Relaxed structures: I4/mmm BaO2(110) on I-42d CuGaS2(101)

5 cells of BaO2(110) on 3 of CuGaS2(101), with [1-10] along [010]; the film is strained by +3.3% and −1.0% in the plane and +0.0% along its normal. The learned potential PET-MAD placed the film on the substrate, for up to three pairs of terminations. DFT then relaxed up to 6 Å on each side of the interface, with the rest of the substrate held and the rest of the film rigid, and the same atoms of each slab alone.

The interface (35 Ba, 30 Cu, 30 Ga, 70 O and 60 S atoms), relaxed in r2SCAN+rVV10:
225
Lattice="5.3055 0 0 -2.6528 17.5959 0 0 0 56" pbc="T T F"
S 3.98 5.031 7.331
S 1.327 10.896 7.331
S -1.326 16.762 7.331
S 1.266 2.735 8.318
S 3.919 8.601 8.318
S 1.266 14.466 8.318
Ga 2.272 0.771 8.456
Ga -0.381 6.636 8.456
Ga 2.272 12.501 8.456
Ga 2.645 4.394 9.011
Ga -0.008 10.259 9.011
Ga 2.645 16.124 9.011
S 4.054 0.371 9.739
S 1.401 6.236 9.739
S -1.252 12.102 9.739
Cu 0.099 2.175 10.199
Cu 2.752 8.04 10.199
Cu 0.099 13.906 10.199
S 3.967 3.873 10.841
S 1.314 9.738 10.841
S -1.339 15.604 10.841
Cu -0.033 5.646 11.422
Cu 2.62 11.511 11.422
Cu -0.033 17.377 11.422
S 1.327 1.569 12.034
S 3.98 7.435 12.034
S 1.327 13.3 12.034
Ga 2.653 3.332 12.623
Ga 0 9.197 12.623
Ga 2.653 15.063 12.623
S 1.324 5.098 13.214
S -1.329 10.964 13.214
S 1.324 16.829 13.214
Ga 0 0.999 13.806
Ga 2.653 6.865 13.806
Ga 0 12.73 13.806
S 3.979 2.767 14.399
S 1.326 8.632 14.399
S -1.326 14.497 14.399
Cu 0 4.532 14.989
Cu 2.653 10.397 14.989
Cu 0 16.262 14.989
S 1.329 0.433 15.58
S 3.982 6.298 15.58
S 1.329 12.164 15.58
Cu 2.653 2.199 16.172
Cu 0 8.065 16.172
Cu 2.653 13.93 16.172
S 1.326 3.964 16.761
S -1.326 9.83 16.761
S 1.326 15.695 16.761
Ga 2.653 5.732 17.355
Ga 0 11.597 17.355
Ga 2.653 17.462 17.355
S 3.977 1.633 17.946
S 1.324 7.498 17.946
S -1.329 13.363 17.946
Ga 0 3.399 18.538
Ga 2.653 9.264 18.538
Ga 0 15.13 18.538
S 3.979 5.166 19.131
S 1.326 11.032 19.131
S -1.326 16.897 19.131
Cu 2.653 1.066 19.721
Cu 0 6.931 19.721
Cu 2.653 12.797 19.721
S 1.329 2.832 20.312
S 3.982 8.698 20.312
S 1.329 14.563 20.312
Cu 2.653 4.599 20.904
Cu 0 10.464 20.904
Cu 2.653 16.329 20.904
S 3.979 0.499 21.493
S 1.326 6.364 21.493
S -1.326 12.229 21.493
Ga 0 2.266 22.087
Ga 2.653 8.131 22.087
Ga 0 13.997 22.087
S 3.977 4.032 22.678
S 1.324 9.898 22.678
S -1.329 15.763 22.678
Ga 0 5.798 23.27
Ga 2.653 11.664 23.27
Ga 0 17.529 23.27
S 1.326 1.701 23.863
S 3.979 7.566 23.863
S 1.326 13.431 23.863
Cu 2.653 3.466 24.453
Cu 0 9.331 24.453
Cu 2.653 15.196 24.453
S 1.355 5.244 25.026
S -1.317 11.094 25.033
S 1.321 16.95 25.06
Cu 0.014 1.101 25.634
Cu -0.021 12.875 25.627
Cu 2.663 7.016 25.658
S 4.01 2.891 26.187
S 1.321 8.779 26.206
S -1.346 14.636 26.227
Ga 0.018 4.668 26.777
Ga 2.661 10.516 26.808
Ga 0.019 16.336 26.853
S 1.378 12.324 27.335
S 1.36 0.552 27.393
S 4.052 6.457 27.382
Ga 2.738 2.298 28.003
Ga 0.081 8.227 28.055
Ga 2.72 14.047 28.071
S 1.459 4.168 28.534
S -1.34 9.964 28.62
Cu -0.262 11.917 28.694
S 1.308 15.796 28.698
Cu 5.016 0.22 28.815
Cu 2.381 6.234 28.777
Cu 0.008 2.89 29.396
S 3.708 1.647 29.932
S 1.206 7.716 29.885
S -1.496 13.333 29.851
Cu 2.597 9.461 30.286
Cu 0.065 14.89 30.27
O 2.508 9.861 32.182
O 0.035 14.944 32.234
Ba -0.111 10.536 32.548
Ba 2.562 0.171 32.637
Ba 2.601 14.244 32.648
Ba -0.138 3.603 32.702
O 2.517 4.322 32.736
Ba 2.523 6.947 32.702
O 2.568 11.265 32.724
O 2.583 16.934 32.721
O -0.071 0.822 32.784
O 2.491 2.847 32.836
O -0.151 6.359 32.81
O -0.04 13.54 32.758
O -0.189 7.843 32.857
O -0.105 9.929 35.214
Ba 5.212 0.067 35.326
O 2.564 0.767 35.329
O -0.116 4.324 35.34
O 2.53 7.883 35.325
Ba 2.549 10.627 35.333
O -0.1 11.414 35.277
O 2.572 13.377 35.308
O 2.58 14.864 35.317
O -0.095 16.876 35.282
O -0.125 2.837 35.357
Ba 2.533 3.587 35.359
O 2.529 6.396 35.367
Ba -0.12 7.107 35.36
Ba -0.077 14.143 35.363
Ba 2.55 0.071 38.019
O -0.074 0.812 38.019
O 2.517 2.843 38.02
Ba -0.103 3.59 38.019
O 2.579 4.331 38.019
O -0.136 6.362 38.02
Ba 2.55 7.109 38.019
O -0.074 7.851 38.019
O 2.517 9.882 38.02
Ba -0.103 10.628 38.019
O 2.578 11.37 38.019
O -0.136 13.401 38.02
Ba 2.55 14.148 38.019
O -0.074 14.889 38.019
O 2.517 16.92 38.02
Ba 5.203 0.071 40.698
O 2.579 0.812 40.698
O -0.136 2.843 40.7
Ba 2.55 3.59 40.698
O -0.074 4.331 40.698
O 2.517 6.362 40.7
Ba -0.103 7.109 40.698
O 2.579 7.851 40.698
O -0.136 9.882 40.7
Ba 2.55 10.628 40.698
O -0.074 11.37 40.698
O 2.517 13.401 40.7
Ba -0.103 14.148 40.698
O 2.579 14.889 40.698
O -0.136 16.92 40.7
Ba 2.55 0.071 43.378
O -0.074 0.812 43.378
O 2.517 2.843 43.38
Ba -0.103 3.59 43.378
O 2.579 4.331 43.378
O -0.136 6.362 43.38
Ba 2.55 7.109 43.378
O -0.074 7.851 43.378
O 2.517 9.882 43.38
Ba -0.103 10.628 43.378
O 2.578 11.37 43.378
O -0.136 13.401 43.38
Ba 2.55 14.148 43.378
O -0.074 14.889 43.378
O 2.517 16.92 43.38
Ba 5.198 0.066 46.057
O 2.546 0.814 46.096
O -0.111 2.841 46.093
Ba 2.545 3.585 46.057
O -0.107 4.333 46.096
O 2.541 6.36 46.093
Ba -0.108 7.104 46.057
O 2.546 7.853 46.096
O -0.111 9.88 46.093
Ba 2.545 10.623 46.057
O -0.107 11.372 46.096
O 2.541 13.399 46.093
Ba -0.108 14.142 46.057
O 2.546 14.891 46.096
O -0.111 16.918 46.093
Ba 2.542 0.065 48.698
O -0.113 0.809 48.676
O 2.54 2.839 48.673
Ba -0.111 3.584 48.698
O 2.54 4.328 48.676
O -0.113 6.358 48.673
Ba 2.542 7.103 48.698
O -0.113 7.847 48.676
O 2.54 9.877 48.673
Ba -0.111 10.622 48.698
O 2.54 11.366 48.676
O -0.113 13.397 48.673
Ba 2.542 14.141 48.698
O -0.113 14.886 48.676
O 2.54 16.916 48.673

The strained slab of I4/mmm BaO2(110) alone (35 Ba and 70 O atoms), relaxed in r2SCAN+rVV10:
105
Lattice="5.3055 0 0 -2.6528 17.5959 0 0 0 30.24" pbc="T T F"
Ba 2.551 0.065 7.136
O -0.103 0.811 7.144
O 2.55 2.838 7.146
Ba -0.102 3.584 7.136
O 2.55 4.331 7.144
O -0.103 6.357 7.146
Ba 2.551 7.103 7.136
O -0.103 7.85 7.144
O 2.55 9.877 7.146
Ba -0.102 10.622 7.136
O 2.55 11.369 7.144
O -0.103 13.396 7.146
Ba 2.551 14.142 7.136
O -0.103 14.888 7.144
O 2.55 16.915 7.146
O 2.554 0.811 9.744
O -0.103 2.842 9.746
O -0.098 4.33 9.744
O 2.55 6.362 9.746
O 2.554 7.849 9.744
O -0.103 9.881 9.746
O -0.098 11.368 9.744
O 2.55 13.4 9.746
O 2.554 14.887 9.744
O -0.103 16.919 9.746
Ba 5.205 0.066 9.757
Ba 2.553 3.586 9.757
Ba -0.1 7.105 9.757
Ba 2.553 10.624 9.757
Ba -0.1 14.143 9.757
Ba 2.556 0.071 12.44
O -0.068 0.812 12.44
O 2.523 2.844 12.442
Ba -0.097 3.59 12.44
O 2.584 4.332 12.44
O -0.13 6.363 12.442
Ba 2.556 7.109 12.44
O -0.068 7.851 12.44
O 2.523 9.882 12.442
Ba -0.097 10.629 12.44
O 2.584 11.37 12.44
O -0.13 13.401 12.442
Ba 2.556 14.148 12.44
O -0.068 14.889 12.44
O 2.523 16.92 12.442
Ba 5.209 0.071 15.12
O 2.584 0.812 15.12
O -0.13 2.844 15.122
Ba 2.556 3.59 15.12
O -0.068 4.332 15.12
O 2.523 6.363 15.122
Ba -0.097 7.109 15.12
O 2.584 7.851 15.12
O -0.13 9.882 15.122
Ba 2.556 10.629 15.12
O -0.068 11.37 15.12
O 2.523 13.401 15.122
Ba -0.097 14.148 15.12
O 2.584 14.889 15.12
O -0.13 16.92 15.122
Ba 2.556 0.071 17.799
O -0.068 0.812 17.799
O 2.523 2.844 17.801
Ba -0.097 3.59 17.799
O 2.584 4.332 17.799
O -0.13 6.363 17.801
Ba 2.556 7.109 17.799
O -0.068 7.851 17.799
O 2.523 9.882 17.801
Ba -0.097 10.629 17.799
O 2.584 11.37 17.799
O -0.13 13.401 17.801
Ba 2.556 14.148 17.799
O -0.068 14.889 17.799
O 2.523 16.92 17.801
Ba 5.204 0.066 20.479
O 2.551 0.814 20.517
O -0.105 2.841 20.514
Ba 2.551 3.585 20.479
O -0.101 4.334 20.517
O 2.547 6.361 20.514
Ba -0.102 7.104 20.479
O 2.551 7.853 20.517
O -0.105 9.88 20.514
Ba 2.551 10.623 20.479
O -0.101 11.372 20.517
O 2.547 13.399 20.514
Ba -0.102 14.143 20.479
O 2.551 14.891 20.517
O -0.105 16.918 20.514
Ba 2.548 0.065 23.119
O -0.107 0.809 23.097
O 2.546 2.839 23.094
Ba -0.105 3.584 23.119
O 2.546 4.328 23.097
O -0.107 6.359 23.094
Ba 2.547 7.103 23.119
O -0.107 7.848 23.097
O 2.546 9.878 23.094
Ba -0.105 10.622 23.119
O 2.546 11.367 23.097
O -0.107 13.397 23.094
Ba 2.547 14.142 23.119
O -0.107 14.886 23.097
O 2.546 16.916 23.094

The interface (35 Ba, 30 Cu, 30 Ga, 70 O and 60 S atoms), relaxed in r2SCAN+rVV10:
225
Lattice="5.3055 0 0 -2.6528 17.5959 0 0 0 56" pbc="T T F"
S 3.659 1.563 7.213
S 1.006 7.428 7.213
S -1.647 13.293 7.213
Cu 5.232 0.267 7.767
Cu 2.58 6.132 7.767
Cu -0.073 11.998 7.767
Cu -0.305 2.854 8.419
Cu 2.348 8.719 8.419
Cu -0.305 14.585 8.419
S 4.074 4.95 8.719
S 1.422 10.816 8.719
S -1.231 16.681 8.719
Ga 2.738 0.956 9.17
Ga 0.085 6.821 9.17
Ga 2.738 12.686 9.17
S 1.361 2.685 9.876
S 4.013 8.55 9.876
S 1.361 14.416 9.876
Ga 2.645 4.486 10.465
Ga -0.008 10.351 10.465
Ga 2.645 16.216 10.465
S 3.971 0.38 11.05
S 1.318 6.245 11.05
S -1.335 12.111 11.05
Cu 0.001 2.138 11.627
Cu 2.654 8.004 11.627
Cu 0.001 13.869 11.627
S 3.982 3.899 12.226
S 1.329 9.764 12.226
S -1.324 15.629 12.226
Cu 0 5.665 12.818
Cu 2.653 11.53 12.818
Cu 0 17.395 12.818
S 1.326 1.565 13.407
S 3.979 7.43 13.407
S 1.326 13.295 13.407
Ga 2.653 3.332 14.001
Ga 0 9.197 14.001
Ga 2.653 15.063 14.001
S 1.324 5.098 14.592
S -1.329 10.964 14.592
S 1.324 16.829 14.592
Ga 0 0.999 15.184
Ga 2.653 6.865 15.184
Ga 0 12.73 15.184
S 3.979 2.767 15.777
S 1.326 8.632 15.777
S -1.326 14.497 15.777
Cu 0 4.532 16.367
Cu 2.653 10.397 16.367
Cu 0 16.262 16.367
S 1.329 0.433 16.958
S 3.982 6.298 16.958
S 1.329 12.164 16.958
Cu 2.653 2.199 17.55
Cu 0 8.065 17.55
Cu 2.653 13.93 17.55
S 1.326 3.964 18.139
S -1.326 9.83 18.139
S 1.326 15.695 18.139
Ga 2.653 5.732 18.733
Ga 0 11.597 18.733
Ga 2.653 17.462 18.733
S 3.977 1.633 19.324
S 1.324 7.498 19.324
S -1.329 13.363 19.324
Ga 0 3.399 19.916
Ga 2.653 9.264 19.916
Ga 0 15.13 19.916
S 3.979 5.166 20.509
S 1.326 11.032 20.509
S -1.326 16.897 20.509
Cu 2.653 1.066 21.099
Cu 0 6.931 21.099
Cu 2.653 12.797 21.099
S 1.329 2.832 21.69
S 3.982 8.698 21.69
S 1.329 14.563 21.69
Cu 2.653 4.599 22.282
Cu 0 10.464 22.282
Cu 2.653 16.329 22.282
S 3.979 0.499 22.871
S 1.326 6.364 22.871
S -1.326 12.229 22.871
Ga 0 2.266 23.465
Ga 2.653 8.131 23.465
Ga 0 13.997 23.465
S 3.977 4.032 24.056
S 1.324 9.898 24.056
S -1.329 15.763 24.056
Ga -0.014 5.826 24.644
Ga 0.012 17.522 24.633
Ga 2.681 11.632 24.662
S 1.339 1.682 25.236
S 1.33 13.399 25.235
S 3.964 7.575 25.264
Cu 2.634 15.182 25.836
Cu 2.631 3.48 25.859
Cu 0.052 9.299 25.901
S 1.321 5.271 26.397
S 1.33 16.977 26.414
S -1.339 11.055 26.452
Cu 0.097 1.08 27.076
Cu 2.671 7.014 27.085
Cu 0.083 12.75 27.06
S 4.107 2.909 27.501
S -1.227 14.584 27.496
S 1.274 8.709 27.756
Ga -0.03 4.835 28.207
Ga -0.029 16.452 28.188
Ga 2.653 10.457 28.257
Ga 2.262 2.505 28.641
Ga 2.277 14.139 28.721
S 3.909 6.443 28.922
S 1.281 12.192 28.919
S 1.299 0.526 28.962
Ga -0.152 8.247 29.584
S 1.412 4.146 29.786
S 1.352 15.79 29.815
S -1.406 10.034 30.05
O 0.305 7.649 31.344
Ba 2.678 8.165 32.546
O 0.074 8.601 32.468
Ba -0.033 11.892 32.52
Ba 2.561 1.099 32.641
Ba -0.069 4.521 32.599
O -0.094 1.905 32.704
O 2.622 5.485 32.742
O 2.614 12.496 32.665
Ba 2.588 15.275 32.73
O 5.216 0.424 32.781
O 2.622 3.998 32.781
O 2.55 11.015 32.803
O -0.089 14.54 32.761
O -0.095 16.019 32.789
O -0.05 5.541 35.223
O 2.627 8.986 35.247
O -0.058 10.957 35.237
O 2.576 0.464 35.31
Ba -0.074 1.213 35.318
O 2.579 1.951 35.28
O -0.053 4.053 35.294
Ba 2.598 4.75 35.305
O 2.62 7.503 35.264
Ba -0.025 8.282 35.344
Ba 2.604 11.767 35.283
O -0.047 12.442 35.253
Ba -0.066 15.275 35.339
O 2.585 16.018 35.346
O 2.579 14.531 35.354
O 5.22 0.472 37.99
Ba 2.6 1.218 37.988
O -0.024 1.96 37.988
O 2.567 3.991 37.99
Ba -0.053 4.737 37.988
O 2.628 5.479 37.988
O -0.086 7.51 37.99
Ba 2.6 8.257 37.988
O -0.024 8.998 37.988
O 2.567 11.029 37.99
Ba -0.053 11.776 37.988
O 2.628 12.517 37.988
O -0.086 14.548 37.99
Ba 2.6 15.295 37.988
O -0.024 16.037 37.988
O 2.567 0.472 40.669
Ba -0.053 1.218 40.668
O 2.628 1.96 40.668
O -0.086 3.991 40.669
Ba 2.6 4.737 40.668
O -0.024 5.479 40.668
O 2.567 7.51 40.669
Ba -0.053 8.257 40.668
O 2.628 8.998 40.668
O -0.086 11.029 40.669
Ba 2.6 11.776 40.668
O -0.024 12.517 40.668
O 2.567 14.548 40.669
Ba -0.053 15.295 40.668
O 2.628 16.037 40.668
O 5.22 0.472 43.349
Ba 2.6 1.218 43.347
O -0.024 1.96 43.347
O 2.567 3.991 43.349
Ba -0.053 4.737 43.347
O 2.628 5.479 43.347
O -0.086 7.51 43.349
Ba 2.6 8.257 43.347
O -0.024 8.998 43.347
O 2.567 11.029 43.349
Ba -0.053 11.776 43.347
O 2.628 12.517 43.347
O -0.086 14.548 43.349
Ba 2.6 15.295 43.347
O -0.024 16.037 43.347
Ba -0.058 1.213 46.027
Ba 2.595 4.732 46.027
Ba -0.058 8.252 46.027
Ba 2.595 11.771 46.027
Ba -0.058 15.29 46.027
O 2.591 0.47 46.062
O 2.595 1.962 46.065
O -0.062 3.989 46.062
O -0.057 5.481 46.065
O 2.591 7.508 46.062
O 2.595 9 46.065
O -0.062 11.027 46.062
O -0.057 12.519 46.065
O 2.591 14.546 46.062
O 2.595 16.038 46.065
O -0.063 0.467 48.642
O -0.063 1.956 48.645
O 2.59 3.987 48.642
O 2.59 5.476 48.645
O -0.063 7.506 48.642
O -0.063 8.995 48.645
O 2.59 11.025 48.642
O 2.59 12.514 48.645
O -0.063 14.544 48.642
O -0.063 16.033 48.645
Ba 2.591 1.212 48.667
Ba -0.061 4.731 48.667
Ba 2.591 8.251 48.667
Ba -0.061 11.77 48.667
Ba 2.591 15.289 48.667
